Relaxed surfaces of Ca2SnO4 (P4122)

Miller indices refer to the conventional cell with roughly a = 6.7 Å, c = 9.1 Å. A slab's termination, or an adsorbate's site, needn't be the most stable one. Unless it was free, the lattice is the bulk crystal's, which may come from another functional.

A (210) slab (24 Ca, 48 O and 12 Sn atoms), relaxed in RPBE:
84
Lattice="9.3801 0 0 0 15.1829 0 0 0 24.1049" pbc="T T F"
Ca 6.896 10.05 7.626
O 4.588 10.162 7.642
O 9.143 9.903 7.829
O 2.673 6.034 8.027
O 6.66 12.276 8.08
Ca 4.535 5.013 8.288
Ca 3.3 8.181 8.299
O 6.851 5.137 8.43
Ca 0.043 12.084 8.389
O 2.421 12.385 8.398
Sn 4.578 12.02 8.46
O 0.224 14.426 8.734
O 4.465 14.095 8.905
Ca 6.893 14.428 9.079
O 9.069 7.073 9.237
Sn 2.29 14.357 9.167
Sn 7.046 6.853 9.449
O 2.369 1.168 9.472
O 4.96 7.035 9.469
Ca 1.242 5.502 9.629
Ca 0.074 1.455 9.699
O 7.151 8.931 9.686
Sn 9.364 9.08 9.712
O 7.052 1.446 9.932
O 2.1 8.952 10.044
Ca 6.997 3.764 10.345
O 0.05 11.03 10.438
O 4.598 11.53 10.445
O 4.583 4.226 10.465
O 0.013 3.637 10.63
Ca 2.34 11.305 10.762
Ca 3.547 2.278 11.078
O 2.272 13.674 11.098
Ca 5.73 9.796 11.301
O 6.883 14.068 11.318
O 6.798 6.115 11.367
Ca 4.55 13.698 11.433
Sn 4.632 6.075 11.466
O 2.494 6.237 11.501
O 0.12 8.342 11.88
Sn 6.938 0.852 11.984
O 9.114 0.991 11.971
O 4.424 8.119 12.134
Sn 2.248 8.258 12.121
O 4.81 0.768 12.225
O 7.184 2.872 12.604
Sn 9.322 3.035 12.639
O 2.108 2.994 12.738
Ca 9.24 10.595 12.672
O 2.193 10.225 12.787
Ca 1.04 14.497 12.804
Ca 8.237 6.832 13.027
O 6.962 10.619 13.007
Ca 7.03 12.988 13.343
O 4.703 5.472 13.475
O 9.273 4.883 13.64
O 9.288 12.762 13.66
O 4.74 13.263 13.666
Ca 2.307 5.346 13.76
O 6.79 0.158 14.06
O 2.362 7.664 14.173
Sn 4.674 0.03 14.393
O 2.461 0.179 14.419
Ca 4.764 7.655 14.406
Ca 5.932 3.608 14.476
O 0.269 2.075 14.636
O 7.059 7.941 14.633
Sn 2.356 2.257 14.656
O 4.379 2.037 14.868
Sn 6.98 9.936 14.938
Ca 2.203 9.865 15.026
O 9.155 10.198 15.2
O 4.914 9.867 15.371
Sn 9.268 12.272 15.645
O 2.161 3.973 15.675
O 7.111 11.908 15.707
Ca 4.733 12.209 15.715
Ca 7.99 0.929 15.806
Ca 9.225 4.097 15.817
O 1.97 12.017 16.025
O 7.363 3.075 16.078
O 4.453 14.39 16.276
O 9.278 14.13 16.463
Ca 2.206 14.243 16.479

A (210) slab with H added as an adsorbate (24 Ca, 1 H, 48 O and 12 Sn atoms), relaxed in RPBE with the first 53 atoms held:
85
Lattice="9.3801 0 0 0 15.1829 0 0 0 24.1049" pbc="T T F"
Ca 6.896 10.05 6.376
O 4.588 10.162 6.392
O 9.143 9.903 6.579
O 2.673 6.034 6.777
O 6.66 12.276 6.83
Ca 4.535 5.013 7.038
Ca 3.3 8.181 7.049
Ca 0.043 12.084 7.139
O 2.421 12.385 7.148
O 6.851 5.137 7.18
Sn 4.578 12.02 7.21
O 0.224 14.426 7.484
O 4.465 14.095 7.655
Ca 6.893 14.428 7.829
Sn 2.29 14.357 7.917
O 9.069 7.073 7.987
O 2.369 1.168 8.222
Sn 7.046 6.853 8.199
O 4.96 7.035 8.219
Ca 0.074 1.455 8.449
Ca 1.242 5.502 8.379
O 7.151 8.931 8.436
Sn 9.364 9.08 8.462
O 7.052 1.446 8.682
O 2.1 8.952 8.794
Ca 6.997 3.764 9.095
O 4.583 4.226 9.215
O 0.05 11.03 9.188
O 4.598 11.53 9.195
O 0.013 3.637 9.38
Ca 2.34 11.305 9.512
Ca 3.547 2.278 9.828
O 2.272 13.674 9.848
O 6.798 6.115 10.117
Ca 5.73 9.796 10.051
O 6.883 14.068 10.068
Sn 4.632 6.075 10.216
Ca 4.55 13.698 10.183
O 2.494 6.237 10.251
O 0.12 8.342 10.63
Sn 6.938 0.852 10.734
O 9.114 0.991 10.721
O 4.424 8.119 10.884
Sn 2.248 8.258 10.871
O 4.81 0.768 10.975
O 7.184 2.872 11.354
Sn 9.322 3.035 11.389
Ca 9.24 10.595 11.422
O 2.108 2.994 11.488
O 2.193 10.225 11.537
Ca 1.04 14.497 11.554
Ca 8.237 6.832 11.777
O 6.962 10.619 11.757
Ca 7.032 12.967 12.085
O 4.698 5.451 12.225
O 9.243 4.881 12.442
O 9.288 12.775 12.43
O 4.75 13.272 12.423
Ca 2.301 5.365 12.484
O 6.809 0.175 12.819
O 2.365 7.654 12.92
Ca 5.856 3.644 13.034
Sn 4.679 0.038 13.145
O 2.459 0.198 13.172
Ca 4.757 7.679 13.159
O 0.195 2.137 13.44
Sn 2.347 2.267 13.445
O 7.044 7.916 13.379
O 4.403 2.077 13.627
Sn 6.984 9.925 13.693
Ca 2.204 9.87 13.776
O 9.163 10.173 13.934
O 4.901 9.861 14.116
O 2.154 4.036 14.425
Sn 9.285 12.253 14.415
Ca 8.086 0.741 14.532
O 7.114 11.906 14.459
Ca 4.734 12.205 14.465
Ca 9.314 4.135 14.566
O 2.004 12.026 14.782
O 7.268 3.121 15.027
O 4.485 14.417 15.036
O 9.309 14.151 15.224
Ca 2.235 14.252 15.249
H 6.655 3.173 15.777

A (210) slab with H added as an adsorbate (24 Ca, 1 H, 48 O and 12 Sn atoms), relaxed in RPBE with the first 53 atoms held:
85
Lattice="9.3801 0 0 0 15.1829 0 0 0 24.1049" pbc="T T F"
Ca 6.896 10.05 6.376
O 4.588 10.162 6.392
O 9.143 9.903 6.579
O 2.673 6.034 6.777
O 6.66 12.276 6.83
Ca 4.535 5.013 7.038
Ca 3.3 8.181 7.049
Ca 0.043 12.084 7.139
O 2.421 12.385 7.148
O 6.851 5.137 7.18
Sn 4.578 12.02 7.21
O 0.224 14.426 7.484
O 4.465 14.095 7.655
Ca 6.893 14.428 7.829
Sn 2.29 14.357 7.917
O 9.069 7.073 7.987
O 2.369 1.168 8.222
Sn 7.046 6.853 8.199
O 4.96 7.035 8.219
Ca 0.074 1.455 8.449
Ca 1.242 5.502 8.379
O 7.151 8.931 8.436
Sn 9.364 9.08 8.462
O 7.052 1.446 8.682
O 2.1 8.952 8.794
Ca 6.997 3.764 9.095
O 4.583 4.226 9.215
O 0.05 11.03 9.188
O 4.598 11.53 9.195
O 0.013 3.637 9.38
Ca 2.34 11.305 9.512
Ca 3.547 2.278 9.828
O 2.272 13.674 9.848
O 6.798 6.115 10.117
Ca 5.73 9.796 10.051
O 6.883 14.068 10.068
Sn 4.632 6.075 10.216
Ca 4.55 13.698 10.183
O 2.494 6.237 10.251
O 0.12 8.342 10.63
Sn 6.938 0.852 10.734
O 9.114 0.991 10.721
O 4.424 8.119 10.884
Sn 2.248 8.258 10.871
O 4.81 0.768 10.975
O 7.184 2.872 11.354
Sn 9.322 3.035 11.389
Ca 9.24 10.595 11.422
O 2.108 2.994 11.488
O 2.193 10.225 11.537
Ca 1.04 14.497 11.554
Ca 8.237 6.832 11.777
O 6.962 10.619 11.757
O 4.686 5.462 12.209
Ca 7.039 13.006 12.163
O 9.289 4.909 12.357
O 4.742 13.277 12.42
Ca 2.293 5.334 12.471
O 9.298 12.801 12.581
O 6.803 0.18 12.842
O 2.355 7.642 12.91
Sn 4.683 0.042 13.149
O 2.431 0.198 13.179
Ca 5.891 3.66 13.181
Ca 4.733 7.605 13.162
O 0.243 2.147 13.368
Sn 2.341 2.273 13.418
O 7.008 7.896 13.38
O 4.372 2.045 13.619
Sn 6.913 9.883 13.661
Ca 2.253 9.814 13.757
O 9.158 10.061 13.868
O 4.827 9.826 14.067
O 2.169 4.005 14.408
O 7.03 11.802 14.491
Sn 9.288 12.032 14.511
Ca 4.647 12.176 14.457
Ca 7.94 1.173 14.596
Ca 9.241 4.211 14.552
O 7.332 3.278 14.799
O 2.087 12.021 14.796
O 4.46 14.401 15.026
Ca 2.233 14.3 15.242
O 0.146 15.126 15.891
H 9.176 14.781 16.726

A (210) slab with H added as an adsorbate (24 Ca, 1 H, 48 O and 12 Sn atoms, net moment 1 μB), relaxed in RPBE with the first 53 atoms held:
85
Lattice="9.3801 0 0 0 15.1829 0 0 0 24.1049" pbc="T T F"
Ca 6.896 10.05 6.376
O 4.588 10.162 6.392
O 9.143 9.903 6.579
O 2.673 6.034 6.777
O 6.66 12.276 6.83
Ca 4.535 5.013 7.038
Ca 3.3 8.181 7.049
Ca 0.043 12.084 7.139
O 2.421 12.385 7.148
O 6.851 5.137 7.18
Sn 4.578 12.02 7.21
O 0.224 14.426 7.484
O 4.465 14.095 7.655
Ca 6.893 14.428 7.829
Sn 2.29 14.357 7.917
O 9.069 7.073 7.987
O 2.369 1.168 8.222
Sn 7.046 6.853 8.199
O 4.96 7.035 8.219
Ca 0.074 1.455 8.449
Ca 1.242 5.502 8.379
O 7.151 8.931 8.436
Sn 9.364 9.08 8.462
O 7.052 1.446 8.682
O 2.1 8.952 8.794
Ca 6.997 3.764 9.095
O 4.583 4.226 9.215
O 0.05 11.03 9.188
O 4.598 11.53 9.195
O 0.013 3.637 9.38
Ca 2.34 11.305 9.512
Ca 3.547 2.278 9.828
O 2.272 13.674 9.848
O 6.798 6.115 10.117
Ca 5.73 9.796 10.051
O 6.883 14.068 10.068
Sn 4.632 6.075 10.216
Ca 4.55 13.698 10.183
O 2.494 6.237 10.251
O 0.12 8.342 10.63
Sn 6.938 0.852 10.734
O 9.114 0.991 10.721
O 4.424 8.119 10.884
Sn 2.248 8.258 10.871
O 4.81 0.768 10.975
O 7.184 2.872 11.354
Sn 9.322 3.035 11.389
Ca 9.24 10.595 11.422
O 2.108 2.994 11.488
O 2.193 10.225 11.537
Ca 1.04 14.497 11.554
Ca 8.237 6.832 11.777
O 6.962 10.619 11.757
O 4.686 5.46 12.208
Ca 7.039 13.006 12.165
O 9.288 4.91 12.355
O 4.742 13.279 12.421
Ca 2.292 5.334 12.471
O 9.297 12.803 12.593
O 6.801 0.181 12.844
O 2.354 7.642 12.91
Sn 4.682 0.045 13.147
O 2.431 0.199 13.176
Ca 5.891 3.66 13.181
Ca 4.732 7.602 13.163
O 0.242 2.151 13.366
Sn 2.34 2.274 13.42
O 7.007 7.893 13.382
O 4.371 2.047 13.62
Sn 6.91 9.88 13.658
Ca 2.267 9.818 13.758
O 9.151 10.058 13.872
O 4.826 9.822 14.062
O 2.17 4.007 14.407
O 7.025 11.793 14.477
Sn 9.282 12.023 14.518
Ca 4.654 12.19 14.46
Ca 7.943 1.179 14.597
Ca 9.241 4.214 14.553
O 7.332 3.281 14.799
O 2.078 12.01 14.793
O 4.454 14.404 15.027
Ca 2.224 14.298 15.235
O 0.173 15.18 15.899
H 9.206 14.86 16.746

A (110) slab (16 Ca, 32 O and 8 Sn atoms), relaxed in RPBE with the first 26 atoms held:
56
Lattice="9.3801 0 0 0 9.6025 0 0 0 24.6225" pbc="T T F"
O 2.293 1.103 10.781
O 4.742 8.499 10.781
Ca 4.69 1.239 11.073
Sn 7.035 3.627 11.137
Sn 0 5.976 11.137
Ca 2.345 8.364 11.073
O 7.087 1.53 11.208
O 9.169 3.811 11.151
O 7.246 5.792 11.151
O 9.328 8.072 11.208
O 4.901 3.641 11.321
O 2.134 5.961 11.321
Ca 1.173 2.391 12.311
Ca 5.863 7.211 12.311
O 6.824 3.641 13.302
O 0.211 5.961 13.302
O 4.638 1.53 13.415
O 2.397 8.072 13.415
Ca 7.035 1.239 13.55
Sn 4.69 3.627 13.486
O 2.556 3.811 13.471
O 4.479 5.792 13.471
Sn 2.345 5.976 13.486
Ca 0 8.364 13.55
O 0.052 1.103 13.841
O 6.983 8.499 13.841
Ca 0.531 7.919 8.066
O 0.348 0.679 8.398
O 4.401 0.809 8.537
O 6.812 8.295 8.485
O 2.23 3.122 8.562
O 4.634 6.323 8.592
O 2.555 8.478 8.62
Sn 2.344 1.107 8.752
Ca 9.355 3.525 8.771
Ca 6.887 5.941 8.792
Sn 4.743 8.345 8.754
O 9.371 5.935 8.973
O 7.125 3.713 9.088
Ca 3.48 4.725 9.714
Ca 8 0.071 9.85
Ca 3.31 9.531 14.772
Ca 8.17 4.878 14.909
O 2.435 5.889 15.535
O 4.681 3.668 15.649
Ca 2.197 3.661 15.831
Sn 0.053 1.257 15.869
Ca 4.665 6.078 15.851
Sn 7.034 8.496 15.871
O 7.245 1.125 16.003
O 9.324 3.279 16.031
O 2.122 1.307 16.137
O 6.92 6.481 16.06
O 9.091 8.794 16.085
O 5.038 8.924 16.225
Ca 5.221 1.684 16.557

A (110) slab (16 Ca, 32 O and 8 Sn atoms), relaxed in RPBE with the first 39 atoms held:
56
Lattice="9.3801 0 0 0 9.6025 0 0 0 24.6225" pbc="T T F"
Ca 0.531 7.919 6.816
O 0.348 0.679 7.148
O 6.812 8.295 7.235
O 4.401 0.809 7.287
O 2.23 3.122 7.312
O 4.634 6.323 7.342
O 2.555 8.478 7.37
Sn 2.344 1.107 7.502
Ca 9.355 3.525 7.521
Ca 6.887 5.941 7.542
Sn 4.743 8.345 7.504
O 9.371 5.935 7.723
O 7.125 3.713 7.838
Ca 3.48 4.725 8.464
Ca 8 0.071 8.6
O 2.293 1.103 9.531
O 4.742 8.499 9.531
Ca 4.69 1.239 9.823
Ca 2.345 8.364 9.823
Sn 7.035 3.627 9.887
O 9.169 3.811 9.901
O 7.246 5.792 9.901
Sn 0 5.976 9.887
O 7.087 1.53 9.958
O 9.328 8.072 9.958
O 4.901 3.641 10.071
O 2.134 5.961 10.071
Ca 1.173 2.391 11.061
Ca 5.863 7.211 11.061
O 6.824 3.641 12.052
O 0.211 5.961 12.052
O 4.638 1.53 12.165
Sn 4.69 3.627 12.236
O 2.556 3.811 12.221
O 4.479 5.792 12.221
Sn 2.345 5.976 12.236
O 2.397 8.072 12.165
Ca 7.035 1.239 12.3
Ca 0 8.364 12.3
O 0.032 1.083 12.482
O 7.027 8.54 12.478
Ca 3.323 9.539 13.479
Ca 8.171 4.872 13.61
O 2.436 5.887 14.287
O 4.68 3.666 14.402
Sn 0.06 1.251 14.531
Sn 7.039 8.497 14.531
Ca 2.199 3.663 14.572
Ca 4.662 6.081 14.591
O 7.253 1.116 14.711
O 9.326 3.265 14.715
O 6.922 6.49 14.726
O 2.115 1.3 14.829
O 9.094 8.79 14.762
O 5.05 8.914 14.913
Ca 5.23 1.677 15.27

A (110) slab with H added as an adsorbate (16 Ca, 1 H, 32 O and 8 Sn atoms), relaxed in RPBE with the first 39 atoms held:
57
Lattice="9.3801 0 0 0 9.6025 0 0 0 24.6225" pbc="T T F"
Ca 0.531 7.919 6.816
O 0.348 0.679 7.148
O 6.812 8.295 7.235
O 4.401 0.809 7.287
O 2.23 3.122 7.312
O 4.634 6.323 7.342
O 2.555 8.478 7.37
Sn 2.344 1.107 7.502
Ca 9.355 3.525 7.521
Ca 6.887 5.941 7.542
Sn 4.743 8.345 7.504
O 9.371 5.935 7.723
O 7.125 3.713 7.838
Ca 3.48 4.725 8.464
Ca 8 0.071 8.6
O 2.293 1.103 9.531
O 4.742 8.499 9.531
Ca 4.69 1.239 9.823
Ca 2.345 8.364 9.823
Sn 7.035 3.627 9.887
O 9.169 3.811 9.901
O 7.246 5.792 9.901
Sn 0 5.976 9.887
O 7.087 1.53 9.958
O 9.328 8.072 9.958
O 4.901 3.641 10.071
O 2.134 5.961 10.071
Ca 1.173 2.391 11.061
Ca 5.863 7.211 11.061
O 6.824 3.641 12.052
O 0.211 5.961 12.052
O 4.638 1.53 12.165
Sn 4.69 3.627 12.236
O 2.556 3.811 12.221
O 4.479 5.792 12.221
Sn 2.345 5.976 12.236
O 2.397 8.072 12.165
Ca 7.035 1.239 12.3
Ca 0 8.364 12.3
O 0.056 1.081 12.502
O 7.032 8.528 12.481
Ca 3.389 9.561 13.43
Ca 8.178 4.793 13.581
O 4.666 3.696 14.407
O 2.388 5.96 14.456
Sn 0.108 1.211 14.576
Ca 2.251 3.524 14.614
Ca 4.825 6.093 14.625
Sn 7.079 8.454 14.55
O 7.265 1.073 14.72
O 0.032 3.274 14.683
O 6.983 6.403 14.691
O 9.167 8.698 14.721
O 2.24 1.285 14.837
H 1.751 6.622 14.784
O 5.036 8.798 14.882
Ca 5.235 1.63 15.3

A (110) slab with H added as an adsorbate (16 Ca, 1 H, 32 O and 8 Sn atoms, net moment 1 μB), relaxed in RPBE with the first 39 atoms held:
57
Lattice="9.3801 0 0 0 9.6025 0 0 0 24.6225" pbc="T T F"
Ca 0.531 7.919 6.816
O 0.348 0.679 7.148
O 6.812 8.295 7.235
O 4.401 0.809 7.287
O 2.23 3.122 7.312
O 4.634 6.323 7.342
O 2.555 8.478 7.37
Sn 2.344 1.107 7.502
Ca 9.355 3.525 7.521
Ca 6.887 5.941 7.542
Sn 4.743 8.345 7.504
O 9.371 5.935 7.723
O 7.125 3.713 7.838
Ca 3.48 4.725 8.464
Ca 8 0.071 8.6
O 2.293 1.103 9.531
O 4.742 8.499 9.531
Ca 4.69 1.239 9.823
Ca 2.345 8.364 9.823
Sn 7.035 3.627 9.887
O 9.169 3.811 9.901
O 7.246 5.792 9.901
Sn 0 5.976 9.887
O 7.087 1.53 9.958
O 9.328 8.072 9.958
O 4.901 3.641 10.071
O 2.134 5.961 10.071
Ca 1.173 2.391 11.061
Ca 5.863 7.211 11.061
O 6.824 3.641 12.052
O 0.211 5.961 12.052
O 4.638 1.53 12.165
Sn 4.69 3.627 12.236
O 2.556 3.811 12.221
O 4.479 5.792 12.221
Sn 2.345 5.976 12.236
O 2.397 8.072 12.165
Ca 7.035 1.239 12.3
Ca 0 8.364 12.3
O 0.027 1.113 12.462
O 7.036 8.442 12.648
Ca 8.228 4.75 13.51
Ca 3.288 9.565 13.46
O 2.441 5.93 14.287
O 4.672 3.701 14.374
Sn 0.126 1.306 14.516
Ca 4.62 6.23 14.546
Ca 2.259 3.707 14.602
O 7.263 1.228 14.683
O 0.011 3.309 14.717
Sn 7.086 8.638 14.744
O 9.24 8.886 14.745
O 2.19 1.387 14.819
O 6.983 6.153 14.945
O 4.957 8.879 14.851
Ca 5.176 1.685 15.209
H 7.361 6.114 15.839
